Relaxed structures: P21/c MoO2(010) on I41/amd YSi2(001)

3 cells of MoO2(010) on 5 of YSi2(001), with [001] along [1-10]; the film is strained by −0.8% and −2.7% in the plane and +1.9% along its normal. The learned potential PET-MAD placed the film on the substrate, for up to three pairs of terminations. DFT then relaxed up to 6 Å on each side of the interface, with the rest of the substrate held and the rest of the film rigid, and the same atoms of each slab alone.

The strained slab of P21/c MoO2(010) alone (30 Mo and 60 O atoms), relaxed in r2SCAN+rVV10:
90
Lattice="3.9527 3.9527 0 -11.8582 7.9054 0 0 0 25.6" pbc="T T F"
O -2.313 2.36 6.645
O -3.631 7.63 6.645
O -8.901 8.948 6.645
O 2.291 3.63 6.655
O -2.979 4.948 6.655
O -8.249 6.265 6.655
Mo -1.588 1.12 7.929
Mo -2.906 6.39 7.929
Mo -8.176 7.708 7.929
Mo -2.339 3.716 7.994
Mo -3.657 8.986 7.994
Mo -8.927 10.304 7.994
O -0.05 0.062 8.589
O -1.368 5.332 8.589
O -6.638 6.65 8.589
O -0.74 2.785 8.657
O -6.01 4.103 8.657
O -7.328 9.373 8.657
O 1.198 4.72 9.3
O -4.072 6.038 9.3
O -9.343 7.355 9.3
O 1.691 2.029 9.351
O -3.579 3.346 9.351
O -4.897 8.617 9.351
Mo -0.328 5.55 10.327
Mo -5.598 6.867 10.327
Mo -10.868 8.185 10.327
Mo 0.343 3.233 10.376
Mo -4.927 4.551 10.376
Mo -6.244 9.821 10.376
O -0.361 1.525 11.235
O -1.678 6.796 11.235
O -6.948 8.113 11.235
O -1.153 4.054 11.341
O -6.423 5.372 11.341
O -7.74 10.642 11.341
O -3.119 2.081 11.759
O 1.616 3.507 11.836
O -3.655 4.825 11.836
O -8.925 6.143 11.836
O -4.437 7.351 11.759
O -9.707 8.669 11.759
Mo -1.629 1.256 12.767
Mo -2.356 3.579 12.833
Mo -2.947 6.526 12.767
Mo -8.217 7.844 12.767
Mo -3.674 8.849 12.833
Mo -8.944 10.167 12.833
O 3.587 3.958 13.803
O -1.684 5.276 13.803
O -6.954 6.593 13.803
O -0.905 2.742 13.886
O -2.222 8.012 13.886
O -7.493 9.33 13.886
O 1.087 4.729 14.232
O -4.183 6.047 14.232
O -9.453 7.364 14.232
O 1.621 1.976 14.33
O -3.649 3.294 14.33
O -4.967 8.564 14.33
Mo -0.383 5.558 15.22
Mo -5.654 6.875 15.22
Mo -10.924 8.193 15.22
Mo 0.321 3.223 15.282
Mo -4.949 4.54 15.282
Mo -6.267 9.811 15.282
O -0.35 1.534 16.316
O -1.667 6.804 16.316
O -6.938 8.121 16.316
O -1.118 4.065 16.381
O -6.388 5.383 16.381
O -7.706 10.653 16.381
O 0.789 6.02 16.824
O -4.481 7.338 16.824
O -9.751 8.655 16.824
O 1.543 3.481 16.873
O -3.727 4.798 16.873
O -8.998 6.116 16.873
Mo -1.607 1.188 17.653
Mo -2.317 3.629 17.728
Mo -2.924 6.458 17.653
Mo -8.194 7.776 17.653
Mo -3.634 8.899 17.728
Mo -8.904 10.217 17.728
O 3.111 3.857 18.854
O -2.159 5.174 18.854
O -7.429 6.492 18.854
O -1.841 2.409 19.1
O -3.158 7.679 19.1
O -8.429 8.997 19.1
